Relaxed crystal structures

Ca2ZrF8 (I-42m), relaxed in r2SCAN:
{"group": "I-42m", "cell": {"a": 5.2, "c": 11.217}, "sites": [["Ca", "4e", 0, 0, 0.3274], ["Zr", "2a", 0, 0, 0], ["F", "8i", 0.1792, 0.1792, 0.1633], ["F", "8i", 0.2393, 0.2393, 0.4442]]}

Ca8As5Br (I-4), relaxed in r2SCAN:
{"group": "I-4", "cell": {"a": 8.98, "c": 8.953}, "sites": [["Ca", "8g", 0.071, 0.3098, 0.9293], ["Ca", "8g", 0.0724, 0.1685, 0.3064], ["As", "2a", 0, 0, 0], ["As", "8g", 0.1337, 0.2486, 0.6184], ["Br", "2c", 0, 0.5, 0.25]]}

BaCaTe4 (P4/nbm), relaxed in r2SCAN:
{"group": "P4/nbm", "origin": 2, "cell": {"a": 7.048, "c": 8.546}, "sites": [["Ba", "2a", 0.25, 0.25, 0], ["Ca", "2b", 0.25, 0.25, 0.5], ["Te", "8m", 0.1097, 0.8903, 0.2733]]}

BaCaTe4 (I422), relaxed in r2SCAN:
{"group": "I422", "cell": {"a": 7.099, "c": 8.553}, "sites": [["Ba", "2a", 0, 0, 0], ["Ca", "2b", 0, 0, 0.5], ["Te", "8j", 0.139, 0.639, 0.25]]}

Ca3As2P (P-62m), relaxed in r2SCAN:
{"group": "P-62m", "cell": {"a": 7.779, "c": 5.848}, "sites": [["Ca", "3f", 0.3063, 0, 0], ["Ca", "3g", 0.652, 0, 0.5], ["As", "4h", "1/3", "2/3", 0.2174], ["P", "2e", 0, 0, 0.3058]]}
